Relaxed structures: Fm-3m Ag(111) on P42/mnm SnO2(101)

4 cells of Ag(111) on 1 of SnO2(101), with [1-21] along [010]; the film is strained by −0.7% and −5.0% in the plane and +2.4% along its normal. The learned potential PET-MAD placed the film on the substrate, for up to three pairs of terminations. DFT then relaxed up to 6 Å on each side of the interface, with the rest of the substrate held and the rest of the film rigid, and the same atoms of each slab alone.

The interface (Ag20O28Sn14), relaxed in r2SCAN+rVV10:
62
Lattice="4.7519 0 0 0 5.7317 0 0 0 43.2" pbc="T T F"
O 0.876 0.989 6.984
O 1.494 3.851 6.983
Sn 2.195 2.227 7.856
Sn 0.182 5.092 7.857
O 3.286 0.513 8.555
O 3.84 3.379 8.557
O 1.455 2.027 9.738
O 0.92 4.892 9.739
Sn 2.407 0.357 10.463
Sn 4.72 3.222 10.464
O 3.825 1.568 11.284
O 3.3 4.433 11.282
O 1.452 0.232 12.312
O 0.923 3.098 12.312
Sn 0 1.436 13.124
Sn 2.376 4.302 13.124
O 3.3 2.64 13.936
O 3.828 5.506 13.936
O 0.923 1.306 14.969
O 1.452 4.172 14.969
Sn 2.376 2.51 15.781
Sn 0 5.376 15.781
O 3.3 0.848 16.593
O 3.828 3.714 16.593
O 1.452 2.38 17.626
O 0.923 5.246 17.626
Sn 2.376 0.718 18.438
Sn 0 3.584 18.438
O 3.828 1.922 19.25
O 3.3 4.788 19.25
O 1.458 0.586 20.283
O 0.916 3.456 20.285
Sn 0.012 1.793 21.088
Sn 2.372 4.641 21.085
O 3.836 0.115 21.848
O 3.298 2.978 21.906
O 0.918 1.64 22.965
O 1.506 4.536 22.97
Sn 4.693 5.655 23.672
Sn 2.439 2.807 23.777
O 3.33 1.132 24.606
O 3.923 4.026 24.559
Ag 1.977 0.256 26.461
Ag 1.974 3.136 26.635
Ag 4.387 1.689 26.652
Ag 4.372 4.543 26.734
Ag 3.622 0.245 29.028
Ag 1.252 1.667 28.984
Ag 1.264 4.557 29.006
Ag 3.625 3.101 29.059
Ag 0.559 0.241 31.437
Ag 2.935 1.673 31.437
Ag 0.559 3.106 31.437
Ag 2.935 4.539 31.437
Ag 2.195 0.24 33.834
Ag 4.571 1.673 33.834
Ag 2.195 3.106 33.834
Ag 4.571 4.538 33.834
Ag 3.814 0.24 36.264
Ag 1.438 1.673 36.264
Ag 3.814 3.106 36.264
Ag 1.438 4.538 36.264

The strained slab of Fm-3m Ag(111) alone (Ag20), relaxed in r2SCAN+rVV10:
20
Lattice="4.7519 0 0 0 5.7317 0 0 0 23.04" pbc="T T F"
Ag 1.998 0.214 6.693
Ag 4.374 1.648 6.694
Ag 1.997 3.08 6.693
Ag 4.373 4.514 6.693
Ag 3.627 0.214 9.119
Ag 1.252 1.647 9.119
Ag 3.628 3.081 9.119
Ag 1.252 4.514 9.12
Ag 0.515 0.215 11.52
Ag 2.891 1.648 11.52
Ag 0.515 3.081 11.52
Ag 2.891 4.514 11.52
Ag 2.152 0.214 13.916
Ag 4.528 1.647 13.916
Ag 2.152 3.08 13.916
Ag 4.528 4.513 13.916
Ag 3.771 0.214 16.347
Ag 1.395 1.647 16.347
Ag 3.771 3.08 16.347
Ag 1.395 4.513 16.347
